Relaxed structures: P6/mmm ZrB2(10-11) on F-43m AlSb(110)

4 cells of ZrB2(10-11) on 2 of AlSb(110), with [1-210] along [001]; the film is strained by −2.6% and −2.8% in the plane and +0.5% along its normal. The learned potential PET-MAD placed the film on the substrate, for up to three pairs of terminations. DFT then relaxed up to 6 Å on each side of the interface, with the rest of the substrate held and the rest of the film rigid, and the same atoms of each slab alone.

The interface (22 Al, 48 B, 22 Sb and 24 Zr atoms), relaxed in r2SCAN+rVV10:
116
Lattice="0 6.1652 0 -8.7189 0 0 0 0 50.4" pbc="T T F"
Sb -6.543 1.735 7.494
Sb -2.184 1.735 7.494
Al -4.366 0.486 8.304
Al -0.007 0.486 8.304
Al -6.537 3.056 9.822
Al -2.177 3.056 9.822
Sb -8.717 4.606 9.96
Sb -4.357 4.606 9.96
Al -4.36 0.02 12.12
Al -0.001 0.02 12.12
Sb -6.538 1.57 12.075
Sb -2.178 1.57 12.075
Al -6.539 3.083 14.277
Al -2.18 3.083 14.277
Sb -4.359 4.624 14.277
Sb 0 4.624 14.277
Al -4.359 0 16.457
Al 0 0 16.457
Sb -6.539 1.541 16.457
Sb -2.18 1.541 16.457
Al -6.539 3.083 18.637
Al -2.18 3.083 18.637
Sb -4.359 4.624 18.637
Sb 0 4.624 18.637
Al -4.359 0 20.816
Al 0 0 20.816
Sb -6.539 1.541 20.816
Sb -2.18 1.541 20.816
Al -6.539 3.083 22.996
Al -2.18 3.083 22.996
Sb -4.359 4.624 22.996
Sb 0 4.624 22.996
Sb -2.18 1.442 25.113
Sb -6.551 1.587 25.197
Al -8.662 6.156 25.168
Al -4.424 6.156 25.189
Al -2.118 3.206 27.057
Sb -4.336 4.584 27.347
Sb -8.679 4.656 27.365
Al -6.5 3.033 27.452
Sb -6.508 0.98 29.355
Sb -1.99 2.131 29.432
Al -0.468 6.121 29.6
Al -4.534 5.353 29.938
B -5.24 0.906 31.492
B -0.847 2.414 31.517
B -5.269 3.969 31.494
B -0.862 5.481 31.557
Zr -2.816 0.829 31.798
Zr -7.179 2.448 31.827
Zr -2.813 3.943 31.779
Zr -7.181 5.5 31.811
B -4.709 2.433 32.119
B -0.35 0.885 32.189
B -0.342 3.95 32.154
B -4.734 5.509 32.186
B -7.971 0.888 33.623
B -3.621 2.416 33.6
B -7.978 3.962 33.632
B -3.617 5.505 33.615
Zr -5.523 0.889 33.99
Zr -1.175 2.418 33.987
Zr -5.518 3.96 33.992
Zr -1.156 5.504 33.987
B -3.069 0.879 34.331
B -7.423 2.424 34.336
B -3.067 3.958 34.308
B -7.425 5.505 34.332
B -1.976 0.881 35.814
B -6.336 2.422 35.813
B -1.977 3.962 35.81
B -6.334 5.506 35.811
Zr -8.241 0.881 36.171
Zr -3.876 2.421 36.165
Zr -8.239 3.964 36.172
Zr -3.879 5.505 36.159
B -5.786 0.881 36.533
B -1.426 2.422 36.533
B -5.786 3.963 36.533
B -1.426 5.505 36.533
B -4.696 0.881 37.989
B -0.336 2.422 37.989
B -4.696 3.963 37.989
B -0.336 5.505 37.989
Zr -2.256 0.881 38.347
Zr -6.616 2.422 38.347
Zr -2.256 3.963 38.347
Zr -6.616 5.505 38.347
B -8.521 0.881 38.703
B -4.161 2.422 38.703
B -8.521 3.963 38.703
B -4.161 5.505 38.703
B -7.434 0.88 40.18
B -3.075 2.421 40.18
B -7.434 3.962 40.18
B -3.075 5.504 40.18
Zr -4.98 0.88 40.495
Zr -0.62 2.421 40.495
Zr -4.98 3.962 40.495
Zr -0.62 5.503 40.495
B -2.527 0.88 40.881
B -6.887 2.421 40.881
B -2.527 3.963 40.881
B -6.887 5.504 40.881
B -1.406 0.88 42.427
B -5.765 2.421 42.427
B -1.406 3.962 42.427
B -5.765 5.504 42.427
Zr -7.681 0.88 42.685
Zr -3.322 2.422 42.685
Zr -7.681 3.963 42.685
Zr -3.322 5.504 42.685
B -5.171 0.88 42.932
B -0.812 2.421 42.932
B -5.171 3.962 42.932
B -0.812 5.503 42.932

The strained slab of P6/mmm ZrB2(10-11) alone (48 B and 24 Zr atoms), relaxed in r2SCAN+rVV10:
72
Lattice="0 6.1652 0 -8.7189 0 0 0 0 25.6" pbc="T T F"
B -5.371 0.864 7.128
B -1.012 2.405 7.128
B -5.371 3.946 7.127
B -1.012 5.487 7.127
Zr -2.832 0.864 7.308
Zr -7.191 2.405 7.308
Zr -2.832 3.946 7.308
Zr -7.191 5.487 7.308
B -0.412 0.863 7.659
B -4.772 2.405 7.659
B -0.412 3.946 7.659
B -4.772 5.487 7.659
B -7.998 0.864 9.141
B -3.639 2.405 9.141
B -7.998 3.946 9.141
B -3.639 5.488 9.141
Zr -5.54 0.863 9.551
Zr -1.181 2.405 9.551
Zr -5.54 3.946 9.551
Zr -1.181 5.487 9.551
B -3.082 0.864 9.853
B -7.442 2.405 9.853
B -3.082 3.946 9.853
B -7.442 5.487 9.853
B -1.992 0.864 11.355
B -6.351 2.405 11.355
B -1.992 3.946 11.354
B -6.351 5.487 11.355
Zr -8.249 0.864 11.707
Zr -3.889 2.405 11.707
Zr -8.249 3.946 11.707
Zr -3.889 5.487 11.707
B -5.799 0.864 12.073
B -1.44 2.405 12.073
B -5.799 3.946 12.073
B -1.44 5.487 12.073
B -4.709 0.863 13.529
B -0.35 2.405 13.529
B -4.709 3.946 13.529
B -0.35 5.487 13.529
Zr -2.269 0.864 13.887
Zr -6.629 2.405 13.887
Zr -2.269 3.946 13.887
Zr -6.629 5.487 13.887
B -8.534 0.864 14.243
B -4.174 2.405 14.243
B -8.534 3.946 14.243
B -4.174 5.487 14.243
B -7.448 0.863 15.72
B -3.088 2.404 15.72
B -7.448 3.945 15.72
B -3.088 5.486 15.72
Zr -4.993 0.862 16.036
Zr -0.634 2.404 16.036
Zr -4.993 3.945 16.036
Zr -0.634 5.486 16.036
B -2.541 0.863 16.422
B -6.9 2.404 16.422
B -2.541 3.945 16.422
B -6.9 5.487 16.422
B -1.419 0.862 17.968
B -5.778 2.404 17.968
B -1.419 3.945 17.968
B -5.778 5.486 17.968
Zr -7.695 0.863 18.226
Zr -3.335 2.405 18.226
Zr -7.695 3.946 18.226
Zr -3.335 5.487 18.226
B -5.185 0.862 18.472
B -0.825 2.404 18.472
B -5.185 3.945 18.472
B -0.825 5.486 18.472
